Relaxed structures: amorphous SiO2/HfO2 with an oxide layer of 75% Ti and 25% B

Each slab has the added oxide between SiO2 below and HfO2 above. Learned potentials melted, quenched and relaxed it. DFT then relaxed only its middle, for up to 12 steps.

A slab (B2Hf24O111Si24Ti6), relaxed in r2SCAN:
167
Lattice="10.5 0 0 0 10.5 0 0 0 29" pbc="T T F"
O 3.696 0.195 5.347
O 1.957 2.213 5.385
O 0.95 10.071 5.434
O 6.264 9.827 5.547
O 7.103 7.134 5.721
O 8.821 9.131 5.73
Si 2.177 0.62 5.807
O 6.562 4.452 5.815
O 9.173 5.46 5.811
O 1.336 4.87 5.901
O 0.394 7.495 6.062
Si 5.102 0.3 6.204
O 3.919 3.954 6.16
Si 7.304 8.705 6.175
Si 10.387 9.056 6.218
O 5.554 1.892 6.323
Si 2.313 3.588 6.251
Si 7.601 5.665 6.258
Si 0.138 5.901 6.412
Si 5.445 3.518 6.617
O 2.238 0.575 7.416
O 4.855 10.169 7.688
O 2.057 3.175 7.799
O 6.982 8.707 7.789
O 10.259 9.547 7.761
O 7.612 5.646 7.88
O 0.058 5.784 8.026
O 5.776 3.847 8.207
Si 1.889 1.726 8.483
O 4.657 7.613 8.593
Si 5.565 8.991 8.553
O 0.335 1.472 8.879
Si 6.919 4.729 9.011
O 2.488 6.112 9.065
Si 10.296 10.442 9.089
Si 0.895 5.999 9.386
O 7.891 3.563 9.637
O 2.789 1.739 9.828
Si 3.642 7.036 9.773
O 8.923 10.201 9.845
O 6.038 9.618 9.982
O 1.031 9.906 9.967
O 6.471 5.78 10.105
O 0.448 4.738 10.323
O 0.533 7.309 10.301
O 2.948 8.316 10.49
O 7.87 8.079 10.601
Si 7.548 9.824 10.705
Si 1.39 8.604 10.792
O 7.339 1.121 10.892
Si 7.821 2.607 10.972
O 4.17 6.162 11.036
Si 7.37 6.682 11.126
Si 2.988 1.871 11.41
Si 9.785 4.585 11.415
O 8.666 5.708 11.387
O 9.369 2.986 11.615
O 4.424 2.514 11.699
O 6.871 3.464 11.978
O 1.84 2.833 12.138
O 2.869 0.455 12.177
O 1.091 9.007 12.341
O 6.365 6.752 12.418
O 7.622 9.698 12.386
Si 4.834 6.194 12.526
Si 5.468 3.219 12.698
O 10.415 4.776 12.942
O 4.875 4.663 13.145
Si 1.821 10.219 13.17
Ti 0.581 2.879 13.4
O 3.965 7.086 13.529
O 0.786 0.972 13.65
O 8.774 7.451 13.611
Si 8.134 8.974 13.701
O 5.835 2.238 13.965
Ti 9.974 6.234 14.136
O 9.386 9.77 14.343
O 2.556 9.496 14.391
O 0.997 6.917 14.661
O 1.373 3.905 14.809
O 6.925 8.915 14.814
B 5.005 1.801 14.94
O 3.717 2.308 14.941
O 9.803 2.641 14.996
Hf 2.822 7.636 15.047
Ti 9.873 0.704 15.295
O 9.274 5.417 15.655
Ti 2.999 3.709 15.825
O 3.404 5.489 15.862
O 5.388 0.978 15.967
Ti 0.101 3.794 16.316
O 4.981 7.429 16.284
O 0.767 0.504 16.408
O 8.431 0.744 16.387
Ti 6.035 8.843 16.359
O 2.63 8.435 16.884
O 1.763 3.202 17.149
O 4.263 3.6 17.346
Hf 4.772 5.639 17.442
Hf 8.722 6.252 17.521
O 6.756 5.434 17.642
O 7.229 8.12 17.561
O 10.457 5.083 17.725
O 9.961 7.777 17.707
O 10.046 2.66 17.841
Hf 5.261 1.304 17.945
O 6.835 2.723 17.929
O 4.977 9.674 17.883
Hf 1.246 1.091 18.206
Hf 8.424 1.403 18.218
O 3.28 1.413 18.346
O 3.203 6.519 18.496
Hf 3.296 8.645 18.627
O 9.876 0.125 18.834
O 6.884 0.288 18.891
O 1.735 9.819 19.119
Hf 3.337 3.337 19.288
O 8.584 5.192 19.323
B 2.171 6.199 19.329
Hf 10.379 8.756 19.295
Hf 6.794 4.098 19.411
O 4.895 4.846 19.389
Hf 6.715 8.879 19.404
Hf 10.286 4.014 19.485
O 1.811 4.911 19.561
O 5.095 2.408 19.832
O 1.389 2.497 19.81
O 1.501 7.345 19.78
O 5.037 7.941 19.805
O 8.573 2.725 19.903
O 8.508 8.094 19.902
O 3.277 0.814 21.487
O 6.782 0.814 21.487
O 10.281 0.813 21.488
O 3.285 6.064 21.487
O 6.787 6.064 21.483
O 10.282 6.063 21.486
O 3.286 3.341 21.687
O 6.788 3.342 21.684
O 10.285 3.341 21.685
O 3.285 8.592 21.681
O 6.784 8.591 21.678
O 10.285 8.591 21.681
Hf 1.534 2.229 21.973
Hf 5.037 2.231 21.971
Hf 8.535 2.229 21.973
Hf 1.535 7.48 21.968
Hf 5.034 7.48 21.966
Hf 8.534 7.479 21.966
Hf 3.286 4.815 23.073
Hf 6.788 4.819 23.071
Hf 10.285 4.815 23.073
Hf 3.284 10.067 23.071
Hf 6.783 10.064 23.07
Hf 10.283 10.066 23.071
O 1.532 0.861 23.445
O 5.032 0.862 23.443
O 8.533 0.862 23.448
O 1.536 6.111 23.442
O 5.037 6.112 23.44
O 8.535 6.115 23.444
O 1.534 3.669 23.501
O 5.038 3.671 23.498
O 8.536 3.672 23.498
O 1.534 8.92 23.493
O 5.035 8.92 23.494
O 8.532 8.921 23.49

A slab (B2Hf24O111Si24Ti6), relaxed in r2SCAN:
167
Lattice="10.5 0 0 0 10.5 0 0 0 29" pbc="T T F"
O 8.274 3.358 5.417
O 6.327 1.685 5.498
O 5.627 4.313 5.732
O 10.084 5.055 5.826
O 4.597 10.316 5.858
O 1.891 0.118 5.957
Si 6.782 3.162 5.989
O 0.167 2.249 6.131
Si 9.652 3.538 6.273
O 1.067 7.062 6.279
O 9.02 7.674 6.298
O 9.786 10.264 6.258
Si 5.993 0.391 6.426
O 7.184 9.766 6.361
O 3.271 8.268 6.498
O 3.303 5.57 6.574
Si 10.114 6.482 6.636
Si 3.222 9.884 6.579
Si 0.534 0.724 6.661
Si 8.67 9.215 6.789
Si 4.653 4.762 6.998
Si 2.508 6.942 6.991
O 6.888 3.154 7.617
O 4.352 3.371 7.835
O 9.363 3.619 7.856
O 5.704 0.952 7.95
O 5.41 5.811 7.964
O 3.261 10.345 8.131
O 9.987 6.098 8.229
O 0.81 0.624 8.29
Si 5.638 2.513 8.423
O 8.748 9.251 8.411
O 2.224 7.022 8.583
Si 9.175 4.836 8.895
O 6.569 7.898 8.908
Si 2.168 0.381 9.18
O 7.698 5.417 9.159
Si 6.348 6.304 9.164
O 2.66 1.857 9.63
O 1.821 4.596 9.659
Si 7.801 8.717 9.655
O 5.666 2.665 10.03
Si 2.025 6.201 9.955
O 9.73 4.487 10.323
Si 2.193 3.183 10.435
O 1.93 9.831 10.383
O 5.744 6.149 10.605
O 8.706 7.703 10.614
O 0.952 7.213 10.697
O 7.221 9.79 10.773
O 3.257 6.278 10.977
O 0.864 2.679 11.221
O 3.473 3.544 11.339
Si 1.422 8.655 11.375
Si 4.971 2.985 11.473
Si 10.176 3.688 11.629
O 10.494 9.101 12.023
Si 5.949 5.834 12.149
Si 9.299 8.002 12.093
O 5.836 4.161 12.216
O 8.836 3.091 12.283
O 2.594 8.29 12.446
Si 7.081 9.935 12.432
O 4.998 1.746 12.465
Si 3.322 6.811 12.523
O 0.346 4.777 12.614
O 7.417 5.872 12.76
O 4.912 6.81 12.889
O 8.012 8.603 12.935
O 7.813 0.689 13.091
O 5.61 9.742 13.09
Ti 7.709 4.04 13.351
O 9.787 7.02 13.361
O 2.646 5.825 13.549
O 2.696 0.59 13.82
Ti 4.505 0.609 13.79
Si 10.259 5.503 13.913
O 2.016 2.839 14.334
O 8.942 4.764 14.454
O 7.079 2.867 14.557
B 2.178 1.559 14.69
O 4.696 4.291 14.757
Ti 8.241 1.097 14.934
Ti 8.564 8.025 14.884
Hf 2.796 4.544 15.083
O 0.722 5.528 15.174
O 8.392 9.731 15.261
O 4.69 1.303 15.463
O 9.815 1.667 15.492
O 7.471 7.048 15.779
O 1.953 1.177 16.021
O 10.229 7.898 16.02
Hf 5.676 3.23 16.066
O 7.243 1.3 16.456
O 2.842 5.945 16.551
O 3.577 3.229 16.916
B 9.86 8.841 16.973
Hf 0.741 6.246 17.104
Ti 3.376 1.44 17.28
Hf 0.134 2.001 17.327
O 1.026 3.874 17.337
O 6.108 4.901 17.262
O 0.082 9.858 17.492
O 8.826 3.148 17.634
O 1.988 8.119 17.626
O 8.658 8.53 17.628
Hf 7.316 6.77 17.869
O 5.46 7.782 17.869
O 5.698 2.41 18.008
O 9.359 5.927 17.953
Hf 3.585 6.924 18.112
Ti 7.53 1.758 18.22
O 4.084 10.434 18.172
O 1.819 1.171 18.445
O 9.325 1.058 18.737
O 1.591 5.967 18.901
Hf 1.865 9.57 18.962
O 7.013 0.174 19.088
Hf 2.134 4.069 19.171
Hf 5.562 4.106 19.178
Hf 8.984 4.357 19.228
O 3.994 5.379 19.219
Hf 5.487 9.359 19.209
Hf 8.946 9.674 19.28
O 7.228 5.496 19.42
O 3.772 2.956 19.739
O 7.378 3.007 19.745
O 0.253 3.317 19.721
O 7.285 8.236 19.67
O 3.62 8.396 19.692
O 0.224 8.704 19.759
O 2.004 4.274 21.36
O 5.505 4.278 21.361
O 8.997 4.279 21.362
O 2.004 9.523 21.355
O 5.505 9.527 21.357
O 8.995 9.527 21.356
O 2.007 1.748 21.551
O 5.509 1.75 21.556
O 9.007 1.751 21.554
O 2.006 6.997 21.553
O 5.507 6.999 21.557
O 9.005 7 21.554
Hf 0.257 2.863 21.842
Hf 3.757 2.863 21.842
Hf 7.257 2.868 21.845
Hf 0.257 8.111 21.838
Hf 3.758 8.112 21.839
Hf 7.256 8.117 21.842
Hf 2.007 0.275 22.938
Hf 5.508 0.277 22.942
Hf 9.006 0.278 22.94
Hf 2.007 5.526 22.942
Hf 5.508 5.527 22.946
Hf 9.005 5.528 22.945
O 0.255 4.232 23.313
O 3.757 4.232 23.316
O 7.254 4.234 23.324
O 0.254 9.482 23.308
O 3.756 9.481 23.31
O 7.255 9.483 23.318
O 0.258 1.423 23.367
O 3.756 1.422 23.368
O 7.258 1.425 23.368
O 0.257 6.674 23.368
O 3.756 6.674 23.37
O 7.258 6.676 23.371

A slab (B2Hf24O111Si24Ti6), relaxed in r2SCAN:
167
Lattice="10.5 0 0 0 10.5 0 0 0 29" pbc="T T F"
O 10.432 10.447 5.074
O 2.629 0.649 5.175
O 0.204 5.222 5.172
O 7.85 9.579 5.197
O 2.8 4.302 5.292
O 0.784 2.546 5.353
O 5.471 4.987 5.404
O 8.093 5.905 5.363
O 9.876 7.841 5.526
O 6.049 7.687 5.557
O 5.212 10.276 5.571
Si 1.084 0.961 5.656
Si 1.238 4.073 5.753
Si 9.383 9.387 5.767
O 4.524 2.376 5.887
Si 6.55 6.152 5.87
Si 9.622 6.257 5.873
Si 4.026 0.804 6.044
Si 4.257 4.004 5.987
Si 6.425 9.243 5.955
O 1.032 0.646 7.243
O 1.184 4.244 7.365
O 9.28 9.691 7.372
O 4.113 4.438 7.544
O 6.723 6.075 7.465
O 9.85 6.064 7.491
O 3.598 0.367 7.577
O 6.734 9.429 7.557
Si 8.024 10.09 8.321
Si 2.177 0.593 8.366
O 7.815 1.216 8.411
Si 0.467 5.274 8.385
O 5.628 2.714 8.691
Si 4.726 4.044 8.965
O 1.648 6.245 9.003
Si 6.642 6.328 9.05
O 1.764 9.823 9.242
Si 6.373 1.392 9.333
O 2.144 1.828 9.391
O 10.172 4.374 9.437
O 6.188 7.822 9.401
O 5.46 10.481 9.511
O 5.584 5.242 9.604
O 3.704 8.134 9.667
O 3.46 3.922 9.922
O 8.027 6.079 9.855
O 8.197 9.668 9.915
Si 5.146 8.898 10.004
Si 2.506 7.078 10.133
Si 2.503 2.846 10.594
Si 1.364 9.536 10.769
O 6.774 1.712 10.856
O 1.37 7.941 10.903
Si 10.159 3.978 10.995
O 10.422 10.139 11.122
O 3.118 6.085 11.25
O 9.044 2.866 11.349
O 1.147 3.412 11.27
Si 8.994 9.421 11.335
Si 8.517 6.369 11.378
O 9.128 7.835 11.492
O 5.398 8.918 11.606
O 3.436 2.22 11.76
O 9.69 5.319 11.796
O 2.436 10.171 11.789
Si 7.517 2.698 11.873
O 6.671 4.059 11.962
O 7.224 6.301 12.38
B 6.327 5.269 12.49
Ti 2.95 0.952 12.926
O 8.562 9.919 12.86
Ti 3.365 5.978 13.037
O 5.141 5.446 13.145
O 3.274 7.819 13.287
Ti 4.694 8.893 13.281
O 7.498 2.074 13.352
O 2.002 4.819 13.528
O 4.343 0.118 13.761
O 1.55 1.624 13.814
Si 9.053 9.603 14.409
O 9.102 8.032 14.688
O 5.549 8.197 14.74
O 10.46 10.267 14.914
Hf 7.63 1.83 15.233
O 3.296 6.038 15.232
Ti 1.743 4.928 15.296
Ti 0.643 1.455 15.366
O 9.577 2.267 15.404
O 0.15 5.713 15.532
O 7.944 10.315 15.461
O 5.506 1.627 15.686
O 7.144 6.044 15.699
O 1.809 3.131 15.949
O 2.983 0.053 16.057
O 7.176 3.673 16.072
B 6.577 4.892 16.074
Hf 9.03 6.708 16.118
Hf 4.77 7.051 16.076
Si 4.472 0.563 16.414
O 5.306 4.876 16.64
O 5.388 9.835 17.063
O 3.267 8.012 17.206
O 0.933 1.153 17.401
O 8.41 8.205 17.42
O 7.313 1.507 17.532
O 2.148 5.091 17.51
O 4.1 1.701 17.604
Hf 5.84 2.877 17.579
O 0.69 8.15 17.625
Hf 1.931 9.795 17.687
Hf 7.44 9.995 17.673
Hf 2.452 3.035 17.864
O 5.668 7.107 17.973
O 9.393 5.915 18.054
Ti 2.036 6.751 18.197
O 4.171 3.777 18.709
O 6.784 4.288 18.854
O 9.054 10.126 18.93
Hf 4.728 8.68 18.98
O 3.377 10.013 18.958
Hf 5.067 5.451 19.065
Hf 9.62 7.913 19.111
Hf 10.271 1.288 19.156
O 9.104 2.863 19.282
O 3.5 6.763 19.364
O 1.375 2.82 19.483
Hf 8.709 4.763 19.533
O 6.412 9.826 19.451
O 0.849 6.73 19.607
O 1.019 10.169 19.591
O 8.085 6.755 20.095
O 5.166 8.31 20.996
O 10.312 4.849 21.091
O 5.197 5.261 21.065
O 10.449 1.359 21.241
O 10.352 8.373 21.188
O 5.282 1.473 21.335
O 2.548 4.977 21.338
O 2.47 8.439 21.278
O 2.487 1.321 21.424
Hf 1.647 3.184 21.565
O 7.742 4.677 21.628
Hf 1.441 6.639 21.584
Hf 1.359 10.135 21.648
Hf 6.474 10.134 21.571
Hf 6.683 6.504 21.755
O 7.718 8.529 21.799
O 7.793 1.045 22.223
Hf 6.594 2.982 22.713
Hf 3.957 8.412 22.693
Hf 9.321 4.863 22.811
Hf 4.077 5.113 22.847
Hf 9.379 8.204 22.849
Hf 4.009 1.226 22.945
Hf 9.554 1.526 22.944
O 3.233 3.189 23.016
O 0.318 3.188 23.091
O 5.306 6.941 23.129
O 5.252 9.948 23.141
O 0.127 6.615 23.153
O 2.814 6.73 23.182
O 8.187 6.555 23.272
O 2.703 10.072 23.254
O 10.226 10.1 23.297
O 5.765 4.468 23.633
O 8.405 3.135 23.653
O 5.535 1.916 23.953

A slab (B2Hf24O111Si24Ti6), relaxed in r2SCAN:
167
Lattice="10.5 0 0 0 10.5 0 0 0 29" pbc="T T F"
O 8.019 7.15 5.256
O 6.321 9.27 5.361
O 5.318 6.712 5.508
O 4.869 4.063 5.649
O 8.17 0.663 5.711
Si 6.573 7.713 5.834
O 5.598 1.404 5.883
O 0.346 6.641 5.903
Si 6.651 0.181 6.148
O 3.066 2.214 6.061
Si 4.449 5.534 6.248
O 2.818 5.676 6.154
O 0.367 1.914 6.299
Si 9.285 6.987 6.294
Si 4.62 2.615 6.381
O 8.524 3.012 6.48
Si 9.27 1.555 6.576
O 1.88 10.378 6.626
Si 1.857 1.486 6.858
Si 1.638 6.504 6.905
O 9.398 8.479 6.947
O 8.886 5.684 7.177
O 2.342 7.92 7.225
O 6.735 7.722 7.454
Si 8.494 4.187 7.593
O 6.513 10.289 7.746
O 4.791 5.529 7.844
O 9.37 0.597 7.899
Si 1.972 9.331 7.86
O 4.869 2.918 7.982
Si 9.541 9.507 8.203
O 7.057 4.287 8.293
O 2.27 1.735 8.446
O 1.124 5.967 8.371
O 9.59 3.572 8.621
Si 5.484 4.293 8.638
Si 6.81 8.898 8.564
O 0.569 9.319 8.696
O 3.149 9.835 8.852
O 8.322 9.046 9.195
Si 2.885 0.752 9.613
O 5.65 8.703 9.627
Si 1.008 5.846 9.972
Si 9.723 3.56 10.236
O 5.301 4.545 10.237
O 4.235 1.09 10.449
O 2.263 4.936 10.469
O 10.135 5.127 10.466
O 1.748 0.489 10.713
O 1.045 7.284 10.717
O 8.284 3.08 10.851
O 0.279 2.584 10.969
O 3.339 8.368 11.005
Si 4.965 8.382 11.044
O 5.609 6.97 11.457
Si 5.36 5.389 11.64
O 6.471 1.372 11.702
Si 1.904 8.215 11.724
Si 5.016 0.687 11.831
Ti 0.506 0.984 11.927
Si 7.931 1.958 12.003
Si 2.527 4.615 12.036
O 5.321 9.602 12.034
O 9.123 0.887 12.207
O 2.794 3.076 12.349
O 3.943 5.307 12.43
O 0.847 9.348 12.361
O 6.567 4.826 12.557
O 1.175 5.082 12.805
B 7.742 4.267 12.934
O 8.916 4.939 12.995
O 4.16 1.105 13.158
O 2.225 7.598 13.213
O 7.735 2.927 13.334
O 1.417 1.296 13.487
Si 2.882 2.029 13.581
Si 10.314 5.48 13.57
O 10.075 7.103 13.616
Ti 0.779 8.314 14.069
O 7.861 9.363 14.935
O 3.106 2.667 15.053
O 0.076 5.012 15.089
O 6.304 6.605 15.13
B 7.223 2.788 15.541
O 0.074 9.52 15.569
O 5.894 3.1 15.711
O 1.434 7.364 15.685
O 7.94 1.627 15.781
O 8.03 3.913 15.799
Ti 8.884 10.384 15.921
Ti 6.571 5.237 16.184
Hf 6.834 8.234 16.29
Ti 0.982 5.643 16.525
O 5.253 9.319 16.515
Hf 4.056 3.22 16.696
O 2.555 4.914 16.865
Ti 1.115 8.723 17.007
O 5.008 5.194 17.132
O 2.499 9.746 17.079
O 7.701 6.406 17.152
O 10.143 1.19 17.355
Hf 8.93 2.806 17.418
O 8.251 9.48 17.356
O 10.384 4.24 17.539
O 4.047 1.413 17.741
O 0.491 6.891 17.956
Hf 4.238 9.474 18.158
O 7.459 1.331 18.47
O 7.465 4.152 18.493
O 3.484 7.664 18.49
O 6.372 8.085 18.499
O 3.71 3.723 18.702
O 0.442 9.285 18.724
Hf 3.866 5.748 18.825
Hf 7.419 6.315 19.133
Hf 0.339 0.868 19.238
Hf 7.406 9.781 19.243
O 1.561 2.578 19.41
O 9.486 2.691 19.494
Hf 0.446 4.201 19.455
Hf 3.618 1.962 19.616
O 8.629 7.975 19.641
O 5.463 10.298 19.732
Hf 0.026 7.616 19.75
O 2.264 0.299 19.94
Hf 7.239 2.711 19.853
O 1.948 5.572 19.926
O 5.595 5.741 19.907
O 9.33 5.608 19.962
O 9.116 0.124 20.059
O 5.434 2.451 20.294
O 0.327 4.011 21.598
O 3.822 4.012 21.601
O 7.332 4.014 21.6
O 0.322 9.262 21.593
O 3.832 9.263 21.594
O 7.327 9.264 21.593
O 0.331 1.29 21.781
O 3.825 1.291 21.786
O 7.328 1.29 21.786
O 0.328 6.536 21.791
O 3.827 6.538 21.788
O 7.325 6.539 21.789
Hf 2.077 0.172 22.072
Hf 5.577 0.173 22.074
Hf 9.079 0.171 22.073
Hf 2.077 5.419 22.083
Hf 5.576 5.423 22.08
Hf 9.076 5.42 22.083
Hf 0.329 2.755 23.179
Hf 3.826 2.755 23.181
Hf 7.33 2.755 23.179
Hf 0.327 8.006 23.177
Hf 3.828 8.007 23.177
Hf 7.327 8.01 23.178
O 2.075 9.296 23.54
O 5.579 9.302 23.549
O 9.076 9.3 23.548
O 2.077 1.603 23.606
O 5.577 1.609 23.602
O 9.081 1.606 23.6
O 2.073 4.046 23.557
O 5.577 4.049 23.551
O 9.081 4.048 23.557
O 2.079 6.856 23.609
O 5.575 6.859 23.606
O 9.075 6.858 23.606

A slab (B2Hf24O111Si24Ti6), relaxed in r2SCAN:
167
Lattice="10.5 0 0 0 10.5 0 0 0 29" pbc="T T F"
O 5.676 0.878 5.188
O 5.989 3.707 5.32
O 4.788 8.552 5.404
O 7.83 5.786 5.596
O 5.156 6.067 5.95
O -0.001 6.681 6.043
Si 5.198 10.013 6.007
Si 5.959 2.256 6.07
Si 6.423 5.077 6.096
O 2.629 6.923 6.082
Si 4.192 7.309 6.31
O 8.448 8.192 6.443
O 2.158 2.069 6.464
O 1.403 4.589 6.46
Si 8.938 6.659 6.45
O 8.978 0.225 6.678
O 7.445 2.252 6.693
O 3.774 10.405 6.676
Si 1.363 6.176 6.783
O 10.113 2.678 6.986
O 6.44 9.789 7.028
Si 1.163 3.161 7.146
O 4.737 2.256 7.17
Si 8.029 9.513 7.236
Si 3.377 1.341 7.26
Si 8.837 1.728 7.291
O 6.666 4.734 7.69
O 4.245 7.67 7.907
O 8.926 6.031 7.961
O 1.363 6.406 8.411
O 6.693 7.176 8.531
Si 7.486 5.762 8.644
O 1.645 3.34 8.702
O 2.813 1.052 8.757
O 8.263 9.516 8.846
O 8.643 1.626 8.898
Si 5.213 7.354 9.148
Si 2.428 2.38 9.742
Si 8.345 0.302 9.79
O 4.885 5.938 9.871
Si 1.213 6.704 9.976
O 5.161 8.73 10.037
O 7.651 5.004 10.082
O 3.539 3.52 10.252
O 6.851 0.472 10.383
O 0.858 8.274 10.41
O 0.008 5.82 10.592
Si 3.776 5.08 10.723
O 2.526 6.108 10.691
O 9.58 10.379 10.8
O 9.532 3.217 10.939
O 1.538 1.812 10.959
Si 5.793 9.886 10.992
Si 8.259 4.155 11.326
Si 10.181 8.959 11.365
O 9.089 7.75 11.559
O 4.639 0.274 11.731
Ti 0.057 2.224 12.036
Si 9.829 6.34 11.962
O 6.715 9.07 12.039
O 7.238 3.224 12.191
O 4.286 5.024 12.249
O 8.829 5.198 12.438
O 0.152 9.246 12.908
O 9.095 1.476 12.984
O 4.243 2.589 13.145
O 0.436 6.678 13.102
Si 4.803 1.08 13.158
O 6.635 6.289 13.16
O 0.768 3.246 13.295
O 6.399 1.098 13.445
Si 7.652 2.12 13.354
O 4.391 8.046 13.397
Ti 6.194 8.021 13.371
Si 4.28 4.139 13.587
Si 0.283 8.027 14.035
B 6.676 5.477 14.223
O 3.978 0.295 14.302
O 5.704 4.471 14.404
O 3.057 4.517 14.553
O 1.627 8.38 14.833
Hf 3.466 8.979 14.795
O 7.849 2.688 14.876
O 6.77 8.641 14.944
Hf 1.296 3.827 15.133
O 9.575 7.703 15.065
O 7.529 5.535 15.273
O 8.292 10.319 15.546
O 10.415 5.076 15.65
O 0.317 2.053 15.754
B 7.663 9.138 15.851
Ti 9.047 1.335 16.095
Ti 9.251 6.28 16.312
O 4.353 8.174 16.323
Hf 6.781 3.875 16.412
O 5.013 3.054 16.628
O 2.187 3.29 17.069
O 7.807 8.501 17.061
O 8.145 2.47 17.213
Ti 1.137 1.812 17.462
O 5.468 5.476 17.529
O 9.921 0.551 17.607
O 2.34 0.513 17.653
O 8.11 5.042 17.652
Ti 4.307 7.115 17.733
O 10.149 6.685 17.772
O 3.013 5.791 18.086
Hf 4.103 3.807 18.163
O 6.536 0.286 18.312
Hf 8.773 3.43 18.879
O 6.415 3.48 18.89
O 3.221 8.332 18.887
Hf 7.073 8.921 18.852
O 0.129 2.526 18.953
O 5.622 7.518 18.997
O 4.101 2.013 19.229
Hf 6.515 5.646 19.42
Hf 3.051 10.387 19.412
O 7.998 7.238 19.623
Hf 9.829 0.624 19.696
Hf 6.058 1.49 19.725
Hf 9.897 6.566 19.77
Hf 2.445 6.58 19.885
O 8.197 1.908 19.967
O 4.624 5.008 20.094
O 1.03 5.152 20.105
O 0.893 7.748 20.074
O 8.39 9.814 20.133
O 8.354 4.846 20.227
O 4.877 10.179 20.227
O 1.178 10.392 20.151
O 2.925 0.848 21.824
O 6.424 0.852 21.825
O 9.917 0.853 21.826
O 2.926 6.098 21.824
O 6.423 6.101 21.823
O 9.917 6.102 21.824
O 2.929 3.573 22.016
O 6.429 3.575 22.021
O 9.929 3.577 22.021
O 2.93 8.823 22.017
O 6.43 8.826 22.022
O 9.928 8.827 22.021
Hf 1.179 4.689 22.308
Hf 4.679 4.69 22.308
Hf 8.178 4.692 22.311
Hf 1.18 9.939 22.308
Hf 4.68 9.94 22.309
Hf 8.178 9.943 22.313
Hf 2.929 2.103 23.408
Hf 6.429 2.105 23.411
Hf 9.928 2.106 23.41
Hf 2.93 7.353 23.406
Hf 6.429 7.353 23.41
Hf 9.928 7.356 23.409
O 1.176 0.81 23.778
O 4.68 0.81 23.781
O 8.174 0.813 23.785
O 1.182 3.251 23.834
O 4.677 3.252 23.835
O 8.18 3.255 23.837
O 1.176 6.06 23.776
O 4.679 6.059 23.779
O 8.174 6.062 23.783
O 1.181 8.501 23.834
O 4.678 8.501 23.835
O 8.18 8.504 23.837
